Relaxed structures from a DFT study of these cases:
- (cyclopentadienyl)trimethoxohafnium adsorbed on a full inhibitor layer of bis(dimethylamino)dimethylsilane (bound by SiMe2(NMe2)2 + H* → SiC4H12N* + C2H7N; 2.1 per nm²) on amorphous SiO2 with 4.1 OH per nm²
- the reaction O-H* + HfCp(OMe)3 → O-Hf(C5H5)(OMe)2* + MeOH (HfCp(OMe)3 = (cyclopentadienyl)trimethoxohafnium) at a full inhibitor layer of bis(dimethylamino)dimethylsilane (bound by SiMe2(NMe2)2 + H* → SiC4H12N* + C2H7N; 2.1 per nm²) on amorphous SiO2 with 4.1 OH per nm²
- the reaction O-[C4H12NSi]* + HfCp(OMe)3 → O-Hf(C5H5)(OMe)2* + [C4H12NSi]OMe (HfCp(OMe)3 = (cyclopentadienyl)trimethoxohafnium) at a full inhibitor layer of bis(dimethylamino)dimethylsilane (bound by SiMe2(NMe2)2 + H* → SiC4H12N* + C2H7N; 2.1 per nm²) on amorphous SiO2 with 4.1 OH per nm²
- (cyclopentadienyl)trimethoxohafnium adsorbed on a full inhibitor layer of bis(dimethylamino)dimethylsilane (bound by SiMe2(NMe2)2 + H* → SiC4H12N* + C2H7N; 2.1 per nm²), less one molecule per cell, on amorphous SiO2 with 4.1 OH per nm²
- the reaction O-H* + HfCp(OMe)3 → O-Hf(C5H5)(OMe)2* + MeOH (HfCp(OMe)3 = (cyclopentadienyl)trimethoxohafnium) at a full inhibitor layer of bis(dimethylamino)dimethylsilane (bound by SiMe2(NMe2)2 + H* → SiC4H12N* + C2H7N; 2.1 per nm²), less one molecule per cell, on amorphous SiO2 with 4.1 OH per nm²
- the reaction O-[C4H12NSi]* + HfCp(OMe)3 → O-Hf(C5H5)(OMe)2* + [C4H12NSi]OMe (HfCp(OMe)3 = (cyclopentadienyl)trimethoxohafnium) at a full inhibitor layer of bis(dimethylamino)dimethylsilane (bound by SiMe2(NMe2)2 + H* → SiC4H12N* + C2H7N; 2.1 per nm²), less one molecule per cell, on amorphous SiO2 with 4.1 OH per nm²

They can include metastable forms and reference structures, such as a clean host or a free molecule. Learned potentials proposed many of the starting structures, and made any amorphous part.

A slab (C19H55HfN3O62Si32), relaxed in r2SCAN+rVV10 with the first 34 atoms held:
172
Lattice="12.0481 0 0 -0.1842 12.0409 0 0 0 30" pbc="T T F"
H 6.495 8.504 6
H 1.397 2.37 6.221
H 5.891 4.253 6.189
H 11.44 11.547 6.235
O 0.269 11.591 6.618
O 0.771 2.226 6.933
O 8.161 3.645 7.092
H 10.633 4.226 7.212
Si 6.606 3.958 7.436
Si 6.571 8.685 7.449
Si 0.771 0.764 7.654
O 7.192 10.182 7.744
H 2.94 4.14 7.884
Si 9.444 3.98 8.027
O 5.941 2.668 8.148
O 7.549 7.546 8.092
O 5.076 8.57 8.086
O 2.237 0.405 8.21
O 6.488 5.182 8.481
O 9.145 0.083 8.704
O 11.695 0.874 8.784
O 9.067 5.368 8.81
O 3.884 10.753 8.875
O 9.703 2.679 8.951
Si 7.654 6.183 8.968
Si 7.948 10.878 9.001
Si 3.326 0.06 9.346
Si 10.2 1.178 9.301
Si 4.285 9.267 9.312
O 8.806 9.659 9.647
O 2.968 8.441 9.835
O 6.863 11.426 10.101
O 5.329 9.28 10.562
O 2.308 11.819 10.685
Si 3.015 4.317 9.33
O 3.031 5.908 9.499
O 4.476 1.162 9.667
Si 5.36 2.519 9.66
O 4.372 3.742 9.991
O 1.787 3.638 10.139
O 7.31 6.47 10.517
Si 2.847 7.038 10.61
O 6.556 2.67 10.762
O 10.337 1.068 10.899
Si 9.217 9.485 11.21
O 1.406 6.796 11.325
O 11.748 3.25 11.549
O 10.699 10.028 11.467
O 4.121 7.07 11.63
Si 1.315 3.332 11.657
O 9.031 7.971 11.722
Si 7.117 11.474 11.729
O 9.089 3.166 11.803
Si 10.495 2.312 11.918
Si 4.975 8.436 11.938
O 7.929 0.88 12.006
Si 7.615 2.449 11.962
Si 7.674 7.111 11.95
Si 1.987 0.317 12.11
O 8.217 10.375 12.098
O 2.005 1.948 12.168
O 0.282 11.896 12.292
O 6.425 8.001 12.506
O 1.698 4.576 12.656
Si 1.158 6.114 12.788
Si 11.448 10.637 12.76
O 5.96 11.264 12.847
O 4.002 9.312 12.883
O 7.964 5.971 13.035
O 0.356 9.416 13.219
O 2.685 11.623 13.242
O 10.755 1.798 13.412
O 11.701 6.089 13.413
O 7.13 2.847 13.451
H 9.357 3.89 13.56
H 5.027 4.577 13.751
O 1.917 7.176 13.776
O 10.437 11.233 13.895
Si 3.335 10.325 13.962
Si 1.133 8.517 14.319
Si 10.28 0.685 14.491
O 9.358 4.255 14.455
Si 8.547 5.665 14.514
H 4.559 7.236 14.466
Si 5.919 11.394 14.503
O 8.707 0.977 14.717
H 2.762 1.564 14.723
H 1.041 2 14.694
Si 7.392 1.936 14.799
C 4.756 4.427 14.8
O 6.132 0.928 14.878
H 3.691 4.662 14.891
Si 11.266 6.534 14.946
O 2.273 9.505 14.893
H 4.886 3.371 15.03
O 9.661 6.767 14.964
O 4.455 10.872 14.957
H 5.935 8.043 15.231
C 1.922 1.911 15.331
O -0.026 7.952 15.3
C 5.124 7.333 15.395
O 6.983 10.585 15.377
O 7.351 5.549 15.582
H 2.177 2.918 15.684
O 11.058 0.915 15.871
Si 5.686 5.631 15.865
O 11.776 5.47 16.038
O 7.381 2.811 16.144
H 7.617 3.747 16.084
H 4.446 7.756 16.134
H 11.873 10.183 16.278
N 1.672 0.984 16.415
H 3.684 0.421 16.679
H 9.946 3.857 16.828
Si 0.134 0.495 17.002
C -0.106 10.693 17.238
H 8.957 0.69 17.325
C 2.832 0.784 17.265
H 4.87 3.275 17.28
H 10.011 8.101 17.291
H 3.155 9.631 17.343
Hf 6.919 10.174 17.344
H 2.454 4.713 17.394
H 1.383 3.303 17.519
N 5.407 5.29 17.52
O 8.046 8.639 17.466
H 6.346 1.201 17.615
H 1.477 7.465 17.644
Si 0.104 5.441 17.654
O 5.168 9.479 17.664
H 0.782 10.313 17.748
H 3.137 1.712 17.772
H 11.071 10.388 17.822
C 9.691 4.113 17.855
C 1.561 4.313 17.885
H 8.722 4.638 17.851
H 8.918 6.826 17.851
C 9.136 7.895 17.913
H 2.622 0.039 18.037
C 8.298 0.215 18.036
C 5.2 3.96 18.059
H 5.981 7.223 18.118
C 3.865 9.347 18.127
C 6.913 0.486 18.191
C 0.66 7.108 18.278
H -0.116 7.873 18.274
H 9.541 3.178 18.409
H 3.669 8.308 18.416
H 11.661 2.396 18.53
H 6.118 3.548 18.502
N 10.721 4.936 18.456
C 5.826 6.23 18.541
C 11.757 1.313 18.622
H 4.431 3.985 18.84
H 1.783 4.238 18.954
H 6.765 5.917 19.024
H 9.381 8.14 18.955
H 3.687 9.981 19.006
C 8.468 11.268 18.985
H 10.83 0.927 19.052
H 9.446 10.831 19.119
C 6.241 11.713 19.236
H 0.51 1.118 19.342
H 5.065 6.306 19.329
H 1.058 7.025 19.293
H 5.217 11.671 19.576
C 7.309 10.927 19.721
C 10.502 5.161 19.868
H 9.523 5.631 20.042
H 11.265 5.821 20.283
H 10.518 4.221 20.437
H 7.248 10.179 20.498

A slab (C12H45N3O60Si32), relaxed in r2SCAN+rVV10 with the first 34 atoms held:
152
Lattice="12.0481 0 0 -0.1842 12.0409 0 0 0 27.5" pbc="T T F"
H 6.495 8.504 6
H 1.397 2.37 6.221
H 5.891 4.253 6.189
H 11.44 11.547 6.235
O 0.269 11.591 6.618
O 0.771 2.226 6.933
O 8.161 3.645 7.092
H 10.633 4.226 7.212
Si 6.606 3.958 7.436
Si 6.571 8.685 7.449
Si 0.771 0.764 7.654
O 7.192 10.182 7.743
H 2.94 4.14 7.884
Si 9.444 3.98 8.027
O 5.941 2.668 8.148
O 7.549 7.546 8.092
O 5.076 8.57 8.086
O 2.237 0.405 8.21
O 6.488 5.182 8.481
O 9.145 0.083 8.704
O 11.695 0.874 8.784
O 9.067 5.368 8.81
O 3.884 10.753 8.875
O 9.703 2.679 8.951
Si 7.654 6.183 8.968
Si 7.948 10.878 9
Si 3.326 0.06 9.347
Si 10.2 1.178 9.301
Si 4.285 9.267 9.312
O 8.806 9.659 9.647
O 2.968 8.441 9.835
O 6.863 11.426 10.101
O 5.329 9.28 10.562
O 2.308 11.819 10.685
Si 3.021 4.299 9.334
O 3.03 5.894 9.471
O 4.477 1.161 9.663
Si 5.37 2.512 9.667
O 4.389 3.742 9.994
O 1.809 3.611 10.165
O 7.318 6.459 10.523
Si 2.852 7.025 10.581
O 6.561 2.63 10.784
O 10.337 1.069 10.901
Si 9.191 9.478 11.215
O 1.409 6.796 11.281
O 10.675 10.021 11.451
O 11.744 3.23 11.556
O 4.133 7.041 11.591
Si 1.311 3.318 11.682
O 9.013 7.969 11.741
Si 7.092 11.487 11.707
Si 10.495 2.295 11.946
O 9.079 3.144 11.864
Si 4.97 8.407 11.923
O 7.97 0.852 12.025
Si 7.607 2.416 12.005
Si 7.67 7.085 11.966
Si 2.006 0.301 12.133
O 8.151 10.344 12.106
O 1.996 1.936 12.221
O 0.302 11.863 12.313
O 6.409 7.967 12.518
O 1.662 4.589 12.655
Si 1.134 6.135 12.743
Si 11.431 10.621 12.745
O 5.846 11.361 12.728
O 3.994 9.267 12.877
O 7.974 5.957 13.059
O 0.321 9.4 13.235
O 11.652 6.194 13.29
O 2.722 11.613 13.265
O 10.778 1.774 13.436
O 7.074 2.763 13.492
H 9.333 3.857 13.62
H 4.941 5.54 13.64
O 1.905 7.176 13.745
O 10.347 11.205 13.815
Si 3.36 10.29 13.967
Si 1.128 8.506 14.32
H 7.91 10.279 14.311
Si 5.934 11.334 14.388
Si 10.288 0.65 14.497
H 4.939 3.993 14.478
O 9.302 4.219 14.515
Si 8.548 5.658 14.55
C 4.729 5.057 14.597
O 8.73 0.982 14.766
H 3.659 5.176 14.786
Si 7.381 1.889 14.865
Si 11.282 6.527 14.871
O 2.272 9.497 14.887
O 7.133 10.368 14.873
O 4.541 10.751 14.945
O 6.198 0.792 14.962
O 9.681 6.753 14.977
H 5.852 8.154 15.126
O -0.012 7.927 15.314
O 7.365 5.609 15.631
O 11.869 5.351 15.774
O 11.123 0.706 15.855
Si 5.726 5.84 15.95
C 5.483 7.671 16.032
H 7.512 3.728 16.136
H 4.423 7.914 16.14
O 7.298 2.786 16.188
H 10.48 9.687 16.225
H 1.63 3.163 16.461
H 4.196 3.526 16.679
H 8.983 10.494 16.681
H 1.141 10.927 16.831
H 6.015 8.134 16.866
C 10.014 10.309 16.992
H 0.08 2.617 17.082
H 2.557 6.065 17.103
C 0.911 3.298 17.273
Si 0.332 5.053 17.33
Si 10.979 11.873 17.286
N 5.371 5.091 17.442
H 10.014 3.655 17.52
C 4.644 3.851 17.617
H 9.091 5.166 17.626
C 0.723 11.544 17.63
H 1.494 0.423 17.666
H 1.403 7.278 17.661
H 8.511 0.383 17.832
C 1.702 6.233 17.764
H 9.976 9.723 17.914
H 5.301 3.045 17.967
C 9.83 4.534 18.143
H 1.39 3.006 18.209
H 3.837 3.979 18.35
N 11.061 5.256 18.408
H 6.554 6.466 18.506
N 10.456 0.715 18.565
H 0.867 11.008 18.571
C 9.016 0.861 18.673
H 8.712 1.914 18.671
C 5.982 5.552 18.672
H 10.142 7.151 18.683
H 2.055 6.079 18.787
H 9.369 4.194 19.079
H 6.668 4.799 19.084
C 10.829 6.454 19.189
H 5.223 5.764 19.437
H 11.764 6.98 19.381
H 8.64 0.403 19.598
H 0.191 1.158 19.574
C 11.172 1.36 19.645
H 11.037 2.45 19.635
H 10.382 6.198 20.157
H 10.822 0.99 20.618

A slab (C12H45N3O60Si32), relaxed in r2SCAN+rVV10 with the first 34 atoms held:
152
Lattice="12.0481 0 0 -0.1842 12.0409 0 0 0 27.5" pbc="T T F"
H 6.495 8.504 6
H 1.397 2.37 6.221
H 5.891 4.253 6.189
H 11.44 11.547 6.235
O 0.269 11.591 6.618
O 0.771 2.226 6.933
O 8.161 3.645 7.092
H 10.633 4.226 7.212
Si 6.606 3.958 7.436
Si 6.571 8.685 7.449
Si 0.771 0.764 7.654
O 7.192 10.182 7.743
H 2.94 4.14 7.884
Si 9.444 3.98 8.027
O 5.941 2.668 8.148
O 7.549 7.546 8.092
O 5.076 8.57 8.086
O 2.237 0.405 8.21
O 6.488 5.182 8.481
O 9.145 0.083 8.704
O 11.695 0.874 8.784
O 9.067 5.368 8.81
O 3.884 10.753 8.875
O 9.703 2.679 8.951
Si 7.654 6.183 8.968
Si 7.948 10.878 9
Si 3.326 0.06 9.347
Si 10.2 1.178 9.301
Si 4.285 9.267 9.312
O 8.806 9.659 9.647
O 2.968 8.441 9.835
O 6.863 11.426 10.101
O 5.329 9.28 10.562
O 2.308 11.819 10.685
Si 3.022 4.3 9.334
O 3.032 5.895 9.468
O 4.476 1.162 9.663
Si 5.37 2.512 9.666
O 4.389 3.742 9.994
O 1.81 3.612 10.164
O 7.32 6.458 10.524
Si 2.854 7.024 10.579
O 6.562 2.628 10.78
O 10.337 1.072 10.901
Si 9.191 9.478 11.215
O 1.41 6.794 11.28
O 10.672 10.026 11.454
O 11.745 3.233 11.554
O 4.132 7.04 11.591
Si 1.312 3.319 11.681
O 9.014 7.97 11.742
Si 7.091 11.488 11.707
Si 10.494 2.299 11.943
O 9.077 3.147 11.862
Si 4.97 8.407 11.923
O 7.97 0.852 12.027
Si 7.607 2.417 12.002
Si 7.671 7.085 11.967
Si 2.005 0.302 12.132
O 8.149 10.343 12.107
O 1.996 1.936 12.219
O 0.301 11.866 12.315
O 6.409 7.967 12.517
O 1.667 4.588 12.655
Si 1.137 6.133 12.743
Si 11.428 10.626 12.749
O 5.844 11.359 12.726
O 3.993 9.265 12.876
O 7.974 5.959 13.063
O 0.317 9.404 13.238
O 11.655 6.188 13.292
O 2.722 11.613 13.264
O 10.775 1.781 13.434
O 7.07 2.767 13.486
H 9.334 3.856 13.631
H 4.939 5.505 13.679
O 1.905 7.181 13.74
O 10.345 11.213 13.819
Si 3.36 10.289 13.966
Si 1.126 8.508 14.319
H 7.905 10.274 14.302
Si 5.934 11.335 14.386
Si 10.283 0.659 14.497
O 9.289 4.216 14.526
H 4.921 3.979 14.557
C 4.724 5.048 14.649
Si 8.546 5.662 14.555
O 8.726 0.995 14.768
H 3.656 5.184 14.839
Si 7.372 1.895 14.861
Si 11.287 6.522 14.873
O 2.271 9.498 14.886
O 7.137 10.376 14.874
O 4.541 10.751 14.944
O 6.193 0.794 14.957
O 9.686 6.751 14.976
H 5.822 8.148 15.095
O -0.012 7.926 15.313
O 7.37 5.626 15.642
O 11.876 5.35 15.781
O 11.119 0.723 15.854
Si 5.735 5.856 15.979
C 5.487 7.688 16.026
O 7.269 2.788 16.186
H 7.531 3.717 16.151
H 4.431 7.931 16.166
H 10.488 9.693 16.24
H 1.645 3.194 16.617
H 9.005 10.515 16.721
H 4.237 3.544 16.77
H 6.049 8.173 16.827
H 1.177 10.986 16.815
C 10.041 10.324 17.011
H 0.068 2.64 17.16
H 2.527 6.079 17.178
Si 11.002 11.895 17.282
C 0.878 3.335 17.383
Si 0.289 5.087 17.361
N 5.398 5.139 17.49
H 9.055 4.919 17.631
H 1.361 7.326 17.621
C 0.749 11.586 17.624
H 1.504 0.474 17.676
H 8.551 0.591 17.713
C 4.677 3.901 17.7
H 10.102 3.496 17.8
C 1.645 6.286 17.792
H 10.018 9.745 17.938
H 5.336 3.109 18.078
C 9.832 4.451 18.255
H 9.914 7.138 18.299
H 1.308 3.072 18.351
H 3.865 4.047 18.425
N 10.993 5.31 18.405
N 10.477 0.764 18.547
H 6.572 6.553 18.512
H 0.9 11.037 18.556
C 9.032 0.855 18.656
C 6.008 5.64 18.706
H 1.948 6.182 18.837
H 8.719 1.877 18.896
C 10.632 6.608 18.944
H 6.701 4.904 19.137
H 11.512 7.239 19.062
H 9.379 4.244 19.233
H 8.638 0.189 19.439
H 5.249 5.867 19.466
H 0.192 1.113 19.626
C 11.163 1.238 19.728
H 10.966 2.304 19.901
H 10.164 6.493 19.93
H 10.843 0.692 20.627

A slab (C20H59HfN3O63Si32), relaxed in r2SCAN+rVV10 with the first 34 atoms held:
178
Lattice="12.0481 0 0 -0.1842 12.0409 0 0 0 30" pbc="T T F"
H 6.495 8.504 6
H 1.397 2.37 6.221
H 5.891 4.253 6.189
H 11.44 11.547 6.235
O 0.269 11.591 6.618
O 0.771 2.226 6.933
O 8.161 3.645 7.092
H 10.633 4.226 7.212
Si 6.606 3.958 7.436
Si 6.571 8.685 7.449
Si 0.771 0.764 7.654
O 7.192 10.182 7.744
H 2.94 4.14 7.884
Si 9.444 3.98 8.027
O 5.941 2.668 8.148
O 7.549 7.546 8.092
O 5.076 8.57 8.086
O 2.237 0.405 8.21
O 6.488 5.182 8.481
O 9.145 0.083 8.704
O 11.695 0.874 8.784
O 9.067 5.368 8.81
O 3.884 10.753 8.875
O 9.703 2.679 8.951
Si 7.654 6.183 8.968
Si 7.948 10.878 9.001
Si 3.326 0.06 9.346
Si 10.2 1.178 9.301
Si 4.285 9.267 9.312
O 8.806 9.659 9.647
O 2.968 8.441 9.835
O 6.863 11.426 10.101
O 5.329 9.28 10.562
O 2.308 11.819 10.685
Si 3.008 4.302 9.336
O 3.026 5.897 9.485
O 4.479 1.16 9.666
Si 5.368 2.515 9.665
O 4.369 3.732 9.995
O 1.778 3.631 10.159
O 7.339 6.457 10.528
Si 2.849 7.029 10.593
O 6.575 2.665 10.758
O 10.352 1.089 10.905
Si 9.191 9.499 11.216
O 1.409 6.78 11.312
O 10.67 10.07 11.423
O 4.124 7.052 11.613
O 11.768 3.216 11.652
Si 1.335 3.322 11.69
O 9.039 7.982 11.739
Si 7.092 11.489 11.718
O 9.099 3.146 11.905
Si 4.985 8.412 11.92
O 7.965 0.868 11.982
Si 10.503 2.273 12
Si 7.616 2.43 11.981
Si 7.697 7.097 11.964
Si 2.008 0.329 12.114
O 8.15 10.35 12.099
O 2.056 1.956 12.202
O 0.29 11.939 12.29
O 6.423 7.963 12.505
O 1.749 4.576 12.665
Si 11.45 10.664 12.703
Si 1.187 6.102 12.779
O 4.007 9.307 12.841
O 5.859 11.384 12.766
O 8.025 5.972 13.064
O 0.421 9.452 13.072
O 2.714 11.648 13.251
O 11.737 6.05 13.423
O 10.745 1.737 13.498
O 7.037 2.783 13.45
H 9.316 3.804 13.776
O 1.924 7.195 13.751
O 10.412 11.183 13.84
Si 3.364 10.323 13.923
Si 1.143 8.566 14.212
H 5.123 4.371 14.425
Si 5.906 11.394 14.429
H 4.699 7.412 14.476
Si 10.218 0.59 14.55
O 9.233 4.227 14.642
Si 8.546 5.707 14.573
O 8.634 0.956 14.673
Si 7.326 1.904 14.82
O 2.277 9.523 14.831
Si 11.344 6.586 14.932
O 4.492 10.806 14.944
O 6.094 0.874 14.978
H 1.284 1.163 14.964
O 9.743 6.725 14.997
O 7.082 10.457 14.95
O -0.067 8.077 15.164
H 5.904 8.394 15.326
H 9.391 9.118 15.297
C 4.783 4.616 15.435
H 3.735 4.922 15.365
C 5.147 7.619 15.449
H 2.578 2.205 15.566
H 7.779 10.743 15.591
H 0.887 2.699 15.709
O 7.379 5.821 15.654
C 1.567 1.844 15.768
O 10.869 0.629 16
H 4.835 3.704 16.029
O 7.287 2.841 16.129
H 7.975 3.516 16.128
O -0.057 5.666 16.094
Si 5.788 6.022 16.12
H 4.347 8.017 16.077
C 9.221 9.244 16.365
H 8.328 8.668 16.64
H 0.479 10.737 16.617
O 9.037 10.615 16.652
H 2.211 10.885 16.778
H 10.081 8.827 16.897
H 4.121 1.508 16.975
H 2.184 7.842 17.041
C 1.264 11.165 17.248
H 2.082 3.928 17.341
Si 1.421 0.97 17.399
H 9.851 5.381 17.353
H 11.267 3.096 17.494
H 0.62 8.489 17.513
H 3.023 5.398 17.599
Si 0.636 5.978 17.573
C 1.336 7.698 17.716
N 5.706 6.088 17.833
Hf 10.004 11.937 17.802
C 2.105 4.874 17.878
H 5.679 8.187 17.942
O 8.872 1.251 18.041
H 5.974 4.021 18.037
C 4.027 1.523 18.062
O 12.014 1.287 18.216
H 1.247 10.675 18.221
H 4.568 0.644 18.446
H 4.538 2.419 18.432
C 11.628 2.661 18.428
C 10.002 5.665 18.393
N 2.637 1.524 18.48
H 6.956 1.707 18.602
H 9.49 6.626 18.562
C 5.828 7.319 18.584
H 8.131 3.016 18.748
C 5.943 4.92 18.651
N 11.413 5.718 18.71
H 1.719 7.83 18.734
H 0.432 3.222 18.8
C 7.99 1.939 18.872
H 2.193 4.634 18.942
H 11.339 9.209 18.86
H 9.5 4.917 19.022
H 8.654 9.244 18.976
H 6.819 7.411 19.055
H 10.828 2.679 19.167
H 6.903 4.992 19.186
C 10.73 9.989 19.289
H 5.156 4.797 19.409
H 5.082 7.36 19.389
C 9.317 9.987 19.391
C 2.503 1.49 19.919
H 8.152 1.685 19.927
C 11.201 11.16 19.929
H 0.184 11.449 20.047
C 11.662 5.944 20.119
C 8.922 11.154 20.06
H 1.453 1.532 20.214
H 7.903 11.453 20.25
H 0.686 5.978 20.324
H 2.947 0.585 20.364
H 3.012 2.354 20.367
C 10.086 11.89 20.387
H 11.224 6.889 20.474
H 11.234 5.134 20.727
H 10.302 0.8 20.901

A slab (C15H44HfN2O62Si31), relaxed in r2SCAN+rVV10 with the first 34 atoms held:
155
Lattice="12.0481 0 0 -0.1842 12.0409 0 0 0 30" pbc="T T F"
H 6.495 8.504 6
H 1.397 2.37 6.221
H 5.891 4.253 6.189
H 11.44 11.547 6.235
O 0.269 11.591 6.618
O 0.771 2.226 6.933
O 8.161 3.645 7.092
H 10.633 4.226 7.212
Si 6.606 3.958 7.436
Si 6.571 8.685 7.449
Si 0.771 0.764 7.654
O 7.192 10.182 7.744
H 2.94 4.14 7.884
Si 9.444 3.98 8.027
O 5.941 2.668 8.148
O 7.549 7.546 8.092
O 5.076 8.57 8.086
O 2.237 0.405 8.21
O 6.488 5.182 8.481
O 9.145 0.083 8.704
O 11.695 0.874 8.784
O 9.067 5.368 8.81
O 3.884 10.753 8.875
O 9.703 2.679 8.951
Si 7.654 6.183 8.968
Si 7.948 10.878 9.001
Si 3.326 0.06 9.346
Si 10.2 1.178 9.301
Si 4.285 9.267 9.312
O 8.806 9.659 9.647
O 2.968 8.441 9.835
O 6.863 11.426 10.101
O 5.329 9.28 10.562
O 2.308 11.819 10.685
Si 3.022 4.298 9.331
O 3.043 5.894 9.46
O 4.475 1.161 9.664
Si 5.367 2.512 9.662
O 4.384 3.738 9.996
O 1.804 3.616 10.158
O 7.322 6.455 10.526
Si 2.861 7.021 10.57
O 6.567 2.64 10.76
O 10.336 1.075 10.903
Si 9.189 9.483 11.218
O 1.413 6.787 11.26
O 10.669 10.032 11.471
O 11.744 3.238 11.559
O 4.133 7.039 11.59
Si 1.311 3.317 11.675
O 9.021 7.967 11.736
Si 7.089 11.476 11.718
Si 10.491 2.302 11.944
O 9.072 3.147 11.865
Si 4.972 8.407 11.923
O 7.949 0.857 12.022
Si 7.597 2.42 11.988
Si 7.677 7.09 11.965
Si 1.997 0.301 12.127
O 8.15 10.342 12.095
O 1.993 1.936 12.216
O 0.295 11.865 12.31
O 6.406 7.957 12.519
O 1.681 4.585 12.649
Si 1.152 6.13 12.722
Si 11.417 10.635 12.766
O 5.849 11.341 12.753
O 3.991 9.261 12.88
O 7.988 5.967 13.067
O 11.669 6.181 13.27
O 0.294 9.403 13.264
O 2.707 11.609 13.261
O 10.769 1.794 13.441
O 7.034 2.797 13.457
H 9.303 3.817 13.62
H 4.966 5.49 13.688
O 1.913 7.182 13.72
O 10.373 11.239 13.859
Si 3.353 10.29 13.96
Si 1.129 8.501 14.313
Si 5.919 11.369 14.413
Si 10.243 0.684 14.503
O 9.264 4.177 14.517
Si 8.561 5.64 14.547
H 4.931 3.978 14.588
O 8.671 1.021 14.722
C 4.746 5.05 14.665
Si 7.328 1.93 14.833
H 3.679 5.203 14.849
Si 11.33 6.478 14.858
O 2.268 9.493 14.887
O 7.139 10.452 14.895
O 4.516 10.771 14.945
O 6.137 0.844 14.955
O 9.733 6.68 14.991
H 5.947 8.195 15.142
O 0.02 7.88 15.327
H 9.433 9.047 15.394
H 7.738 10.705 15.62
O 11.935 5.289 15.731
O 7.4 5.647 15.655
O 10.955 0.769 15.934
Si 5.763 5.877 15.977
C 5.488 7.708 16.003
H 4.415 7.922 15.983
H 1.939 3.22 16.13
H 7.531 3.75 16.114
O 7.232 2.832 16.156
C 9.223 9.1 16.461
H 0.435 2.481 16.651
H 8.292 8.562 16.656
H 4.285 3.572 16.821
O 9.089 10.454 16.847
C 1.212 3.189 16.947
H 5.894 8.192 16.893
H 2.677 6.054 17.017
H 10.039 8.616 17.003
Si 0.52 4.887 17.211
H 0.256 9.589 17.33
H 1.423 0.043 17.367
H 10.377 3.233 17.485
N 5.437 5.186 17.507
H 1.442 7.159 17.619
Hf 10.144 11.905 17.598
C 4.735 3.942 17.74
C 1.815 6.134 17.686
H 1.721 2.81 17.835
H 9.312 4.615 17.759
H 5.408 3.16 18.114
C 0.031 10.351 18.064
C 0.553 11.663 18.087
C 10.158 4.047 18.178
O 8.967 0.947 18.36
N 11.321 4.889 18.39
H 3.935 4.085 18.478
H 6.605 6.628 18.494
H 7.729 2.543 18.661
C 6.056 5.709 18.706
H 2.182 5.972 18.702
H 10.235 6.674 18.779
H 7.051 0.965 19.087
C 7.963 1.571 19.099
H 9.823 3.607 19.125
H 6.767 4.99 19.139
C 11.174 10.221 19.149
C 0.15 0.309 19.177
C 11.012 6.03 19.226
H 0.327 1.34 19.45
H 11.899 6.637 19.405
H 10.596 9.339 19.387
H 5.305 5.935 19.476
C 11.139 11.452 19.842
H 8.282 1.712 20.138
H 10.629 5.694 20.198
H 10.534 11.68 20.706

A molecule (C5H15NOSi), relaxed in r2SCAN+rVV10:
23
C5H15NOSi
Si -0.511 -0.038 -0.526
C -0.311 0.097 -2.369
H 0.103 -0.822 -2.789
H -1.267 0.292 -2.858
H 0.364 0.916 -2.629
C -1.607 -1.472 -0.062
H -2.599 -1.319 -0.493
H -1.726 -1.57 1.019
H -1.23 -2.423 -0.444
C 1.502 -1.391 0.918
N 0.975 -0.182 0.327
C 1.965 0.869 0.215
H 0.726 -2.149 1.006
H 2.326 -1.816 0.327
H 1.893 -1.194 1.925
H 1.516 1.771 -0.204
H 2.811 0.578 -0.425
H 2.374 1.128 1.201
C -1.469 1.753 1.226
O -1.202 1.405 -0.119
H -2.309 1.176 1.627
H -1.729 2.811 1.262
H -0.595 1.582 1.865
